Relaxed structures from a DFT study of the reaction N-H* + SiH3(NiPr2) → N-SiH3* + HNiPr2 (first ligand exchange) on AlN(10-10), with one NH2 on each top Al and one H on each top N

They can include metastable forms and reference structures, such as a clean host or a free molecule. Learned potentials proposed many of the starting structures, and made any amorphous part.

A slab (Al48C6H53N61Si), relaxed in r2SCAN+rVV10 with the first 72 atoms held:
169
Lattice="10.556 0 0 -4.6852 8.7729 0 0 0 32.5" pbc="T T F"
H 1.182 0.505 6
H 3.919 1.971 6
H 6.657 3.428 6
H -1.161 4.895 6
H 1.577 6.352 6
H 4.315 7.818 6
H 2.739 0.37 6.476
H 5.476 1.83 6.475
H 8.215 3.294 6.476
H 0.396 4.754 6.476
H 3.135 6.218 6.476
H 5.872 7.679 6.476
N 1.778 0.233 6.77
N 4.515 1.695 6.77
N 7.253 3.156 6.771
N -0.566 4.62 6.77
N 2.173 6.081 6.771
N 4.91 7.544 6.77
H 8.093 1.277 7.665
H 0.274 2.738 7.665
H 3.012 4.201 7.665
H 5.75 5.662 7.665
H -2.068 7.125 7.665
H 0.67 8.586 7.665
Al 1.391 0.721 8.49
Al 4.128 2.183 8.49
Al 6.866 3.645 8.49
Al -0.952 5.107 8.49
Al 1.786 6.569 8.49
Al 4.524 8.031 8.49
N 8.298 0.921 8.607
N 0.48 2.384 8.607
N 3.218 3.846 8.607
N 5.956 5.308 8.607
N -1.863 6.77 8.607
N 0.875 8.232 8.607
N 3.023 0.95 9.423
N 5.761 2.412 9.423
N -2.057 3.875 9.423
N 0.681 5.337 9.423
N 3.418 6.799 9.423
N -4.4 8.261 9.423
Al 6.633 0.752 9.457
Al 9.371 2.214 9.457
Al 1.553 3.676 9.457
Al 4.29 5.138 9.457
Al 7.028 6.6 9.457
Al -0.79 8.062 9.457
Al 0.003 0.001 11.213
N 6.924 0.212 11.232
Al 2.741 1.463 11.213
N -0.894 1.674 11.232
Al 5.479 2.925 11.213
N 1.843 3.136 11.232
Al -2.339 4.387 11.213
N 4.581 4.598 11.232
Al 0.398 5.849 11.213
N -3.237 6.06 11.232
Al 3.136 7.311 11.213
N -0.499 7.522 11.232
Al 5.278 0.001 12.131
N 1.648 0.213 12.116
Al 8.016 1.463 12.131
N 4.386 1.676 12.116
Al 0.198 2.925 12.131
N 7.124 3.138 12.116
Al 2.936 4.387 12.131
N -0.694 4.6 12.116
Al 5.673 5.849 12.131
N 2.043 6.062 12.116
Al -2.145 7.311 12.131
N 4.781 7.524 12.116
Al 1.369 0.732 13.905
N 8.295 0.944 13.919
Al 4.107 2.194 13.906
N 0.477 2.407 13.919
Al 6.844 3.656 13.905
N 3.215 3.868 13.92
Al -0.974 5.118 13.906
N 5.952 5.331 13.92
Al 1.764 6.581 13.905
N -1.866 6.793 13.92
Al 4.503 8.042 13.906
N 0.872 8.255 13.919
Al 6.65 0.732 14.821
N 3.015 0.943 14.806
Al -1.168 2.194 14.821
N 5.752 2.405 14.806
Al 1.57 3.656 14.822
N 8.489 3.866 14.804
Al 4.307 5.118 14.823
N 0.673 5.329 14.803
Al -3.511 6.58 14.822
N 3.41 6.79 14.803
Al -0.773 8.043 14.822
N -4.407 8.254 14.804
Al 10.543 0.021 16.58
N 6.932 0.219 16.608
Al 2.723 1.482 16.582
N -0.885 1.682 16.61
Al 5.462 2.945 16.582
N 1.852 3.143 16.612
Al 8.198 4.407 16.579
N 4.589 4.605 16.614
Al 0.38 5.872 16.577
N -3.23 6.066 16.611
Al 3.119 7.332 16.577
N -0.492 7.532 16.61
N 1.652 0.188 17.434
N 4.388 1.653 17.433
N 7.128 3.113 17.432
N -0.693 4.58 17.422
N 2.045 6.04 17.427
N 4.784 7.5 17.424
Al 8.038 1.447 17.543
Al 0.216 2.92 17.539
Al 2.954 4.377 17.545
Al 5.693 5.841 17.544
Al -2.122 7.295 17.545
Al 0.615 8.764 17.544
H 1.442 0.541 18.377
H 4.182 2.014 18.373
H 6.925 3.459 18.378
H -0.897 4.94 18.364
H 1.836 6.39 18.371
H 4.574 7.869 18.362
N 8.444 0.936 19.25
N 0.588 2.446 19.264
N 3.338 3.892 19.268
N 6.069 5.363 19.27
N -1.726 6.784 19.258
N 1.003 8.277 19.261
H 1.979 8.36 19.528
H 9.395 1.117 19.555
H 1.551 2.566 19.561
H 4.295 4.06 19.566
H 7.034 5.459 19.568
H -0.776 6.978 19.564
H 7.826 1.137 20.023
H -0.005 2.738 20.029
H 2.73 4.165 20.03
H 5.481 5.666 20.036
H -2.344 7.037 20.017
H 0.461 8.602 20.054
H 3.02 0.666 20.462
H 5.474 2.247 20.749
H 1.534 0.351 21.365
C 2.552 0.739 21.446
H 2.471 1.797 21.703
H 6.925 1.946 21.722
C 5.925 2.386 21.733
H 6.041 3.458 21.909
H 0.788 6.659 22.018
H -1.368 7.674 22.198
H 2.572 8.303 22.26
N 4.768 0.331 22.498
C -1.343 8.731 22.492
C 5.072 1.74 22.82
H 4.116 2.268 22.845
Si 1.245 7.859 22.76
H -3.033 8.497 23.834
C 2.686 0.074 23.869
H 2.67 1.113 24.208
H 6.71 1.426 24.214
C 5.726 1.905 24.192
H 1.442 7.451 24.185
H 5.875 2.962 24.423
H -1.46 8.255 24.611
H 5.116 1.46 24.978

A slab (Al48C6H53N61Si), relaxed in r2SCAN+rVV10 with the first 72 atoms held:
169
Lattice="10.556 0 0 -4.6852 8.7729 0 0 0 32.5" pbc="T T F"
H 1.182 0.505 6
H 3.919 1.971 6
H 6.657 3.428 6
H -1.161 4.895 6
H 1.577 6.352 6
H 4.315 7.818 6
H 2.739 0.37 6.476
H 5.476 1.83 6.475
H 8.215 3.294 6.476
H 0.396 4.754 6.476
H 3.135 6.218 6.476
H 5.872 7.679 6.476
N 1.778 0.233 6.77
N 4.515 1.695 6.77
N 7.253 3.156 6.771
N -0.566 4.62 6.77
N 2.173 6.081 6.771
N 4.91 7.544 6.77
H 8.093 1.277 7.665
H 0.274 2.738 7.665
H 3.012 4.201 7.665
H 5.75 5.662 7.665
H -2.068 7.125 7.665
H 0.67 8.586 7.665
Al 1.391 0.721 8.49
Al 4.128 2.183 8.49
Al 6.866 3.645 8.49
Al -0.952 5.107 8.49
Al 1.786 6.569 8.49
Al 4.524 8.031 8.49
N 8.298 0.921 8.607
N 0.48 2.384 8.607
N 3.218 3.846 8.607
N 5.956 5.308 8.607
N -1.863 6.77 8.607
N 0.875 8.232 8.607
N 3.023 0.95 9.423
N 5.761 2.412 9.423
N -2.057 3.875 9.423
N 0.681 5.337 9.423
N 3.418 6.799 9.423
N -4.4 8.261 9.423
Al 6.633 0.752 9.457
Al 9.371 2.214 9.457
Al 1.553 3.676 9.457
Al 4.29 5.138 9.457
Al 7.028 6.6 9.457
Al -0.79 8.062 9.457
Al 0.003 0.001 11.213
N 6.924 0.212 11.232
Al 2.741 1.463 11.213
N -0.894 1.674 11.232
Al 5.479 2.925 11.213
N 1.843 3.136 11.232
Al -2.339 4.387 11.213
N 4.581 4.598 11.232
Al 0.398 5.849 11.213
N -3.237 6.06 11.232
Al 3.136 7.311 11.213
N -0.499 7.522 11.232
Al 5.278 0.001 12.131
N 1.648 0.213 12.116
Al 8.016 1.463 12.131
N 4.386 1.676 12.116
Al 0.198 2.925 12.131
N 7.124 3.138 12.116
Al 2.936 4.387 12.131
N -0.694 4.6 12.116
Al 5.673 5.849 12.131
N 2.043 6.062 12.116
Al -2.145 7.311 12.131
N 4.781 7.524 12.116
Al 1.37 0.732 13.906
N 8.295 0.945 13.919
Al 4.107 2.194 13.906
N 0.477 2.406 13.92
Al 6.845 3.656 13.907
N 3.215 3.869 13.919
Al -0.974 5.118 13.906
N 5.953 5.33 13.92
Al 1.764 6.579 13.905
N -1.866 6.793 13.919
Al 4.502 8.043 13.904
N 0.872 8.255 13.919
Al 6.649 0.732 14.821
N 3.016 0.943 14.805
Al -1.168 2.195 14.822
N 5.752 2.405 14.807
Al 1.57 3.656 14.821
N -2.066 3.868 14.808
Al 4.308 5.117 14.822
N 0.671 5.328 14.804
Al -3.511 6.58 14.822
N 3.411 6.79 14.801
Al -0.773 8.042 14.821
N -4.408 8.253 14.802
Al 10.541 0.022 16.576
N 6.931 0.22 16.608
Al 2.726 1.484 16.58
N -0.887 1.683 16.612
Al 5.462 2.943 16.584
N 1.853 3.144 16.611
Al 8.199 4.407 16.585
N 4.591 4.604 16.612
Al 0.38 5.868 16.578
N -3.228 6.067 16.613
Al 3.118 7.333 16.574
N -0.494 7.528 16.609
N 1.649 0.192 17.422
N 4.391 1.648 17.436
N 7.126 3.115 17.436
N -0.69 4.575 17.438
N 2.045 6.042 17.418
N 4.783 7.502 17.423
Al 8.035 1.449 17.543
Al 0.222 2.909 17.546
Al 2.954 4.384 17.54
Al 5.692 5.84 17.543
Al -2.126 7.306 17.541
Al 0.616 8.754 17.544
H 1.441 0.553 18.363
H 4.188 2 18.38
H 6.92 3.468 18.379
H -0.892 4.922 18.384
H 1.839 6.401 18.36
H 4.572 7.859 18.364
N 1.015 8.226 19.25
N 8.422 0.946 19.257
N 0.634 2.4 19.255
N 3.325 3.921 19.266
N 6.075 5.364 19.271
N -1.759 6.847 19.274
H 9.386 1.081 19.546
H 1.6 2.559 19.529
H 1.972 8.388 19.549
H 4.285 4.028 19.574
H 7.031 5.549 19.563
H -0.792 6.941 19.567
H 7.837 1.207 20.042
H 0.053 2.653 20.042
H 2.724 4.189 20.034
H 5.463 5.66 20.021
H -2.339 7.192 20.028
H 0.416 8.483 20.022
H 8.638 3.291 20.519
H 5.063 2.184 20.794
H -1.673 4.88 21.254
C -1.872 3.828 21.469
H 6.579 4.026 21.541
H 9.019 0.423 21.927
H -1.032 3.438 22.051
Si 5.419 1.791 22.18
C 7.365 3.665 22.217
H 5.273 0.321 22.339
N 7.052 2.245 22.471
H 2.93 8.339 22.565
C 8.442 0.23 22.831
H 4.416 2.433 23.086
H 7.482 5.578 23.222
C 7.914 1.531 23.43
C 7.325 4.528 23.478
H 4.393 8.478 23.547
H 8.775 2.18 23.619
H 6.361 4.439 23.984
H 8.109 4.242 24.183
H 6.379 0.594 24.646
C 7.224 1.278 24.77
H 6.848 2.206 25.202
H 7.914 0.82 25.482

A slab (Al48C6H53N61Si), relaxed in r2SCAN+rVV10 with the first 72 atoms held:
169
Lattice="10.556 0 0 -4.6852 8.7729 0 0 0 32.5" pbc="T T F"
H 1.182 0.505 6
H 3.919 1.971 6
H 6.657 3.428 6
H -1.161 4.895 6
H 1.577 6.352 6
H 4.315 7.818 6
H 2.739 0.37 6.476
H 5.476 1.83 6.475
H 8.215 3.294 6.476
H 0.396 4.754 6.476
H 3.135 6.218 6.476
H 5.872 7.679 6.476
N 1.778 0.233 6.77
N 4.515 1.695 6.77
N 7.253 3.156 6.771
N -0.566 4.62 6.77
N 2.173 6.081 6.771
N 4.91 7.544 6.77
H 8.093 1.277 7.665
H 0.274 2.738 7.665
H 3.012 4.201 7.665
H 5.75 5.662 7.665
H -2.068 7.125 7.665
H 0.67 8.586 7.665
Al 1.391 0.721 8.49
Al 4.128 2.183 8.49
Al 6.866 3.645 8.49
Al -0.952 5.107 8.49
Al 1.786 6.569 8.49
Al 4.524 8.031 8.49
N 8.298 0.921 8.607
N 0.48 2.384 8.607
N 3.218 3.846 8.607
N 5.956 5.308 8.607
N -1.863 6.77 8.607
N 0.875 8.232 8.607
N 3.023 0.95 9.423
N 5.761 2.412 9.423
N -2.057 3.875 9.423
N 0.681 5.337 9.423
N 3.418 6.799 9.423
N -4.4 8.261 9.423
Al 6.633 0.752 9.457
Al 9.371 2.214 9.457
Al 1.553 3.676 9.457
Al 4.29 5.138 9.457
Al 7.028 6.6 9.457
Al -0.79 8.062 9.457
Al 0.003 0.001 11.213
N 6.924 0.212 11.232
Al 2.741 1.463 11.213
N -0.894 1.674 11.232
Al 5.479 2.925 11.213
N 1.843 3.136 11.232
Al -2.339 4.387 11.213
N 4.581 4.598 11.232
Al 0.398 5.849 11.213
N -3.237 6.06 11.232
Al 3.136 7.311 11.213
N -0.499 7.522 11.232
Al 5.278 0.001 12.131
N 1.648 0.213 12.116
Al 8.016 1.463 12.131
N 4.386 1.676 12.116
Al 0.198 2.925 12.131
N 7.124 3.138 12.116
Al 2.936 4.387 12.131
N -0.694 4.6 12.116
Al 5.673 5.849 12.131
N 2.043 6.062 12.116
Al -2.145 7.311 12.131
N 4.781 7.524 12.116
Al 1.368 0.732 13.904
N 8.295 0.945 13.919
Al 4.107 2.194 13.905
N 0.477 2.407 13.92
Al 6.845 3.657 13.905
N 3.214 3.869 13.921
Al -0.973 5.118 13.906
N 5.952 5.331 13.92
Al 1.764 6.58 13.906
N -1.866 6.792 13.92
Al 4.501 8.042 13.905
N 0.872 8.255 13.92
Al 6.65 0.732 14.821
N 3.014 0.941 14.801
Al -1.169 2.195 14.821
N 5.754 2.406 14.802
Al 1.569 3.656 14.822
N -2.065 3.868 14.806
Al 4.306 5.119 14.824
N 0.672 5.329 14.807
Al -3.512 6.58 14.821
N 3.41 6.791 14.805
Al -0.772 8.041 14.821
N -4.409 8.253 14.804
Al 10.539 0.023 16.578
N 6.933 0.218 16.61
Al 2.724 1.484 16.574
N -0.888 1.683 16.61
Al 5.46 2.947 16.576
N 1.849 3.143 16.612
Al 8.2 4.408 16.581
N 4.588 4.608 16.615
Al 0.385 5.867 16.584
N -3.229 6.067 16.612
Al 3.118 7.33 16.581
N -0.49 7.527 16.611
N 1.65 0.191 17.424
N 4.388 1.651 17.414
N 7.124 3.117 17.428
N -0.691 4.576 17.436
N 2.051 6.034 17.435
N 4.783 7.505 17.43
Al 8.035 1.454 17.542
Al 0.218 2.912 17.544
Al 5.693 5.842 17.545
Al -2.124 7.302 17.537
Al 0.612 8.768 17.538
Al 2.956 4.369 17.551
H 1.444 0.535 18.37
H 4.183 2.022 18.352
H 6.918 3.466 18.372
H -0.894 4.931 18.378
H 1.843 6.398 18.374
H 4.578 7.858 18.373
N 3.382 3.829 19.246
N 8.416 0.982 19.267
N 0.592 2.41 19.267
N 6.062 5.368 19.274
N -1.753 6.824 19.265
N 1.019 8.298 19.252
H 1.982 8.449 19.537
H 9.376 1.132 19.563
H 1.56 2.481 19.557
H 4.328 4.03 19.556
H 7.021 5.501 19.578
H -0.795 6.966 19.568
H 7.813 1.275 20.024
H 0.026 2.745 20.036
H 2.77 3.916 20.043
H 5.457 5.659 20.031
H -2.357 7.127 20.018
H 0.437 8.501 20.052
H 0.812 5.468 20.441
H 2.939 6.589 20.956
Si 1.716 5.955 21.511
H -1.185 8.655 21.566
H 7.582 0.067 21.94
H -0.928 6.214 21.898
H 6.054 0.944 22.097
H 2.186 4.73 22.24
N 0.848 7.078 22.481
C -1.375 8.194 22.537
H -2.448 8.007 22.62
C 6.827 0.409 22.652
C -0.594 6.889 22.694
H 3.574 0.145 23.312
H 7.305 1.107 23.343
C 1.544 7.993 23.4
H 3.408 6.892 23.589
C -0.911 6.217 24.032
H -0.387 5.263 24.118
H -1.983 6.032 24.126
H 0.794 8.378 24.097
C 2.61 7.278 24.23
H 2.182 6.438 24.778
H -0.61 6.847 24.873
H 3.069 7.965 24.944

A slab (Al48C6H53N61Si), relaxed in r2SCAN+rVV10 with the first 72 atoms held:
169
Lattice="10.556 0 0 -4.6852 8.7729 0 0 0 32.5" pbc="T T F"
H 1.182 0.505 6
H 3.92 1.971 6
H 6.657 3.428 6
H -1.161 4.895 6
H 1.577 6.352 6
H 4.315 7.818 6
H 2.739 0.37 6.476
H 5.476 1.83 6.475
H 8.215 3.294 6.476
H 0.396 4.754 6.476
H 3.135 6.218 6.476
H 5.872 7.679 6.476
N 1.778 0.233 6.77
N 4.515 1.695 6.77
N 7.253 3.156 6.77
N -0.566 4.62 6.77
N 2.173 6.081 6.771
N 4.91 7.544 6.77
H 8.093 1.277 7.665
H 0.274 2.738 7.665
H 3.012 4.201 7.665
H 5.75 5.662 7.665
H -2.068 7.125 7.665
H 0.67 8.586 7.665
Al 1.391 0.721 8.49
Al 4.128 2.183 8.49
Al 6.866 3.645 8.49
Al -0.952 5.107 8.49
Al 1.786 6.569 8.49
Al 4.524 8.031 8.49
N 8.298 0.921 8.608
N 0.48 2.384 8.607
N 3.218 3.846 8.607
N 5.956 5.308 8.607
N -1.863 6.77 8.607
N 0.875 8.232 8.607
N 3.023 0.95 9.423
N 5.761 2.412 9.423
N -2.057 3.875 9.423
N 0.681 5.337 9.423
N 3.418 6.799 9.423
N -4.4 8.261 9.423
Al 6.633 0.752 9.457
Al 9.371 2.214 9.457
Al 1.553 3.676 9.457
Al 4.29 5.138 9.457
Al 7.028 6.6 9.457
Al -0.79 8.062 9.457
Al 0.003 0.001 11.213
N 6.924 0.212 11.232
Al 2.741 1.463 11.213
N -0.894 1.674 11.232
Al 5.479 2.925 11.213
N 1.844 3.136 11.232
Al -2.339 4.387 11.213
N 4.581 4.598 11.232
Al 0.398 5.849 11.213
N -3.237 6.06 11.232
Al 3.136 7.311 11.213
N -0.499 7.522 11.232
Al 5.278 0.001 12.131
N 1.648 0.214 12.116
Al 8.016 1.463 12.131
N 4.386 1.676 12.116
Al 0.198 2.925 12.131
N 7.124 3.138 12.116
Al 2.936 4.387 12.131
N -0.694 4.6 12.116
Al 5.673 5.849 12.131
N 2.043 6.062 12.116
Al -2.145 7.311 12.131
N 4.781 7.524 12.116
Al 1.369 0.732 13.906
N 8.295 0.944 13.919
Al 4.107 2.194 13.906
N 0.477 2.407 13.92
Al 6.844 3.656 13.906
N 3.215 3.869 13.92
Al -0.973 5.118 13.906
N 5.952 5.331 13.92
Al 1.764 6.581 13.905
N -1.866 6.793 13.92
Al 4.502 8.042 13.906
N 0.872 8.255 13.919
Al 6.65 0.732 14.821
N 3.014 0.943 14.806
Al -1.168 2.194 14.821
N 5.753 2.405 14.806
Al 1.57 3.657 14.822
N 8.49 3.867 14.804
Al 4.307 5.118 14.823
N 0.673 5.33 14.804
Al -3.511 6.58 14.822
N 3.41 6.791 14.805
Al -0.773 8.043 14.822
N -4.407 8.254 14.805
Al 10.542 0.021 16.58
N 6.932 0.219 16.609
Al 2.723 1.483 16.581
N -0.885 1.682 16.61
Al 5.461 2.945 16.581
N 1.852 3.143 16.612
Al 8.198 4.407 16.579
N 4.589 4.605 16.614
Al 0.381 5.872 16.578
N -3.231 6.066 16.612
Al 3.119 7.332 16.579
N -0.491 7.532 16.61
N 1.652 0.189 17.434
N 4.388 1.654 17.431
N 7.127 3.113 17.431
N -0.693 4.58 17.423
N 2.045 6.04 17.43
N 4.784 7.501 17.427
Al 8.039 1.449 17.542
Al 0.216 2.92 17.54
Al 2.954 4.376 17.547
Al 5.693 5.84 17.546
Al -2.123 7.296 17.543
Al 0.615 8.764 17.544
H 1.444 0.54 18.377
H 4.183 2.014 18.372
H 6.922 3.46 18.377
H -0.897 4.939 18.365
H 1.836 6.392 18.372
H 4.575 7.867 18.366
N 8.442 0.944 19.252
N 0.587 2.448 19.266
N 3.341 3.884 19.268
N 6.068 5.356 19.271
N -1.733 6.785 19.257
N 0.999 8.28 19.261
H 1.97 8.378 19.54
H 9.395 1.125 19.554
H 1.55 2.559 19.565
H 4.297 4.054 19.565
H 7.032 5.455 19.569
H -0.785 6.973 19.572
H 7.826 1.169 20.02
H -0.004 2.747 20.031
H 2.733 4.153 20.032
H 5.48 5.657 20.037
H -2.357 7.037 20.011
H 0.44 8.588 20.049
H 2.94 0.643 20.52
H 5.269 2.171 20.939
H 1.431 0.394 21.404
C 2.476 0.695 21.507
H 6.777 1.65 21.714
H 2.481 1.74 21.827
H 0.516 6.419 21.837
C 5.823 2.157 21.88
H -1.57 7.536 22.134
H 6.04 3.188 22.17
H 2.4 7.932 22.185
N 4.648 0.076 22.541
C -1.482 8.566 22.5
Si 1.055 7.523 22.668
C 5.034 1.435 22.969
H 4.106 1.991 23.13
H -3.194 8.348 23.817
C -2.138 8.62 23.881
H 1.249 6.982 24.049
H 6.758 0.919 24.188
H 2.602 0.854 24.304
C 5.799 1.436 24.291
H 6.014 2.458 24.612
H -1.645 7.933 24.573
H 5.229 0.939 25.077

A slab (Al48H36N60), relaxed in r2SCAN+rVV10 with the first 72 atoms held:
144
Lattice="10.556 0 0 -4.6852 8.7729 0 0 0 32.5" pbc="T T F"
H 1.182 0.505 6
H 3.92 1.971 6
H 6.657 3.428 6
H -1.161 4.895 6
H 1.577 6.352 6
H 4.315 7.818 6
H 2.739 0.37 6.476
H 5.476 1.83 6.475
H 8.215 3.294 6.476
H 0.396 4.754 6.476
H 3.135 6.218 6.476
H 5.872 7.679 6.476
N 1.778 0.233 6.77
N 4.515 1.695 6.77
N 7.253 3.156 6.77
N -0.566 4.62 6.77
N 2.173 6.081 6.771
N 4.91 7.544 6.77
H 8.093 1.277 7.665
H 0.274 2.738 7.665
H 3.012 4.201 7.665
H 5.75 5.662 7.665
H -2.068 7.125 7.665
H 0.67 8.586 7.665
Al 1.391 0.721 8.49
Al 4.128 2.183 8.49
Al 6.866 3.645 8.49
Al -0.952 5.107 8.49
Al 1.786 6.569 8.49
Al 4.524 8.031 8.49
N 8.298 0.921 8.608
N 0.48 2.384 8.607
N 3.218 3.846 8.607
N 5.956 5.308 8.607
N -1.863 6.77 8.607
N 0.875 8.232 8.607
N 3.023 0.95 9.423
N 5.761 2.412 9.423
N -2.057 3.875 9.423
N 0.681 5.337 9.423
N 3.418 6.799 9.423
N -4.4 8.261 9.423
Al 6.633 0.752 9.457
Al 9.371 2.214 9.457
Al 1.553 3.676 9.457
Al 4.29 5.138 9.457
Al 7.028 6.6 9.457
Al -0.79 8.062 9.457
Al 0.003 0.001 11.213
N 6.924 0.212 11.232
Al 2.741 1.463 11.213
N -0.894 1.674 11.232
Al 5.479 2.925 11.213
N 1.844 3.136 11.232
Al -2.339 4.387 11.213
N 4.581 4.598 11.232
Al 0.398 5.849 11.213
N -3.237 6.06 11.232
Al 3.136 7.311 11.213
N -0.499 7.522 11.232
Al 5.278 0.001 12.131
N 1.648 0.214 12.116
Al 8.016 1.463 12.131
N 4.386 1.676 12.116
Al 0.198 2.925 12.131
N 7.124 3.138 12.116
Al 2.936 4.387 12.131
N -0.694 4.6 12.116
Al 5.673 5.849 12.131
N 2.043 6.062 12.116
Al -2.145 7.311 12.131
N 4.781 7.524 12.116
Al 1.369 0.732 13.906
N 8.295 0.945 13.92
Al 4.107 2.194 13.905
N 0.477 2.406 13.92
Al 6.845 3.656 13.906
N 3.215 3.869 13.92
Al -0.973 5.118 13.906
N 5.952 5.33 13.92
Al 1.764 6.58 13.906
N -1.866 6.793 13.92
Al 4.502 8.043 13.905
N 0.872 8.255 13.919
Al 6.65 0.732 14.822
N 3.016 0.943 14.804
Al -1.168 2.194 14.822
N 5.752 2.405 14.804
Al 1.569 3.656 14.823
N -2.065 3.867 14.805
Al 4.307 5.118 14.822
N 0.672 5.329 14.804
Al -3.511 6.58 14.822
N 3.411 6.792 14.804
Al -0.773 8.043 14.822
N -4.408 8.253 14.804
Al 10.543 0.021 16.579
N 6.932 0.22 16.611
Al 2.724 1.484 16.579
N -0.886 1.681 16.612
Al 5.461 2.945 16.579
N 1.851 3.144 16.612
Al 8.199 4.408 16.58
N 4.589 4.606 16.612
Al 0.381 5.87 16.579
N -3.23 6.068 16.612
Al 3.119 7.332 16.579
N -0.491 7.529 16.612
N 1.651 0.191 17.426
N 4.389 1.653 17.429
N 7.126 3.115 17.426
N -0.692 4.577 17.43
N 2.046 6.04 17.427
N 4.784 7.502 17.43
Al 8.035 1.454 17.542
Al 0.218 2.912 17.546
Al 2.955 4.379 17.543
Al 5.694 5.837 17.546
Al -2.125 7.303 17.543
Al 0.614 8.761 17.545
H 1.446 0.556 18.366
H 4.184 2.001 18.373
H 6.92 3.473 18.368
H -0.898 4.928 18.373
H 1.84 6.402 18.367
H 4.579 7.852 18.374
N 8.406 0.979 19.27
N 0.613 2.412 19.261
N 3.329 3.899 19.269
N 6.084 5.339 19.263
N -1.752 6.823 19.269
N 1.01 8.263 19.261
H 9.37 1.077 19.569
H 1.569 2.584 19.56
H 4.293 4.012 19.565
H 7.041 5.501 19.56
H -0.789 6.935 19.566
H 1.967 8.439 19.554
H 7.818 1.294 20.03
H 0.004 2.649 20.032
H 2.74 4.209 20.031
H 5.48 5.594 20.033
H -2.342 7.131 20.03
H 0.404 8.509 20.033

A slab (Al48H38N60Si), relaxed in r2SCAN+rVV10 with the first 72 atoms held:
147
Lattice="10.556 0 0 -4.6852 8.7729 0 0 0 32.5" pbc="T T F"
H 1.182 0.505 6
H 3.919 1.971 6
H 6.657 3.428 6
H -1.161 4.895 6
H 1.577 6.352 6
H 4.315 7.818 6
H 2.739 0.37 6.476
H 5.476 1.83 6.475
H 8.215 3.294 6.476
H 0.396 4.754 6.476
H 3.135 6.218 6.476
H 5.872 7.679 6.476
N 1.778 0.233 6.77
N 4.515 1.695 6.77
N 7.253 3.156 6.771
N -0.566 4.62 6.77
N 2.173 6.081 6.771
N 4.91 7.544 6.77
H 8.093 1.277 7.665
H 0.274 2.738 7.665
H 3.012 4.201 7.665
H 5.75 5.662 7.665
H -2.068 7.125 7.665
H 0.67 8.586 7.665
Al 1.391 0.721 8.49
Al 4.128 2.183 8.49
Al 6.866 3.645 8.49
Al -0.952 5.107 8.49
Al 1.786 6.569 8.49
Al 4.524 8.031 8.49
N 8.298 0.921 8.607
N 0.48 2.384 8.607
N 3.218 3.846 8.607
N 5.956 5.308 8.607
N -1.863 6.77 8.607
N 0.875 8.232 8.607
N 3.023 0.95 9.423
N 5.761 2.412 9.423
N -2.057 3.875 9.423
N 0.681 5.337 9.423
N 3.418 6.799 9.423
N -4.4 8.261 9.423
Al 6.633 0.752 9.457
Al 9.371 2.214 9.457
Al 1.553 3.676 9.457
Al 4.29 5.138 9.457
Al 7.028 6.6 9.457
Al -0.79 8.062 9.457
Al 0.003 0.001 11.213
N 6.924 0.212 11.232
Al 2.741 1.463 11.213
N -0.894 1.674 11.232
Al 5.479 2.925 11.213
N 1.843 3.136 11.232
Al -2.339 4.387 11.213
N 4.581 4.598 11.232
Al 0.398 5.849 11.213
N -3.237 6.06 11.232
Al 3.136 7.311 11.213
N -0.499 7.522 11.232
Al 5.278 0.001 12.131
N 1.648 0.213 12.116
Al 8.016 1.463 12.131
N 4.386 1.676 12.116
Al 0.198 2.925 12.131
N 7.124 3.138 12.116
Al 2.936 4.387 12.131
N -0.694 4.6 12.116
Al 5.673 5.849 12.131
N 2.043 6.062 12.116
Al -2.145 7.311 12.131
N 4.781 7.524 12.116
Al 1.369 0.731 13.905
N 8.295 0.944 13.92
Al 4.107 2.194 13.905
N 0.477 2.406 13.92
Al 6.845 3.657 13.904
N 3.214 3.869 13.92
Al -0.974 5.118 13.906
N 5.952 5.331 13.919
Al 1.764 6.581 13.905
N -1.865 6.793 13.92
Al 4.503 8.043 13.905
N 0.872 8.255 13.92
Al 6.65 0.733 14.82
N 3.014 0.942 14.804
Al -1.168 2.193 14.823
N 5.753 2.406 14.802
Al 1.569 3.656 14.822
N -2.065 3.866 14.804
Al 4.308 5.119 14.821
N 0.673 5.33 14.805
Al -3.511 6.58 14.822
N 3.409 6.791 14.804
Al -0.773 8.043 14.823
N -4.408 8.254 14.806
Al 10.543 0.02 16.582
N 6.93 0.22 16.61
Al 2.721 1.483 16.578
N -0.886 1.68 16.613
Al 5.463 2.948 16.576
N 1.85 3.144 16.612
Al 8.199 4.405 16.579
N 4.59 4.607 16.61
Al 0.378 5.868 16.579
N -3.229 6.066 16.609
Al 3.12 7.335 16.577
N -0.489 7.531 16.617
N 1.654 0.187 17.433
N 4.386 1.658 17.42
N 7.127 3.113 17.429
N -0.691 4.574 17.427
N 2.043 6.044 17.429
N 4.783 7.499 17.428
Al 5.296 0 17.539
Al 8.036 1.451 17.546
Al 0.219 2.913 17.547
Al 2.958 4.376 17.541
Al 5.695 5.837 17.546
Al -2.125 7.295 17.545
H 1.449 0.543 18.375
H 4.173 2.015 18.361
H 6.917 3.474 18.37
H -0.905 4.93 18.368
H 1.864 6.364 18.385
H 4.579 7.851 18.372
N 8.412 0.943 19.264
N 0.6 2.419 19.264
N 3.347 3.919 19.259
N 6.09 5.35 19.261
N -1.728 6.769 19.252
N 0.99 8.408 19.3
H 1.999 8.366 19.45
H -0.763 6.887 19.54
H 9.375 1.071 19.559
H 1.562 2.523 19.57
H 4.305 4.025 19.573
H 7.051 5.48 19.559
H 7.822 1.225 20.035
H 0.004 2.674 20.04
H 2.737 4.104 20.042
H 5.492 5.599 20.037
H -2.303 7.038 20.039
H 3.648 0.96 20.331
Si 4.896 0.238 20.705
H 5.778 1.198 21.44
H -0.174 7.955 21.685
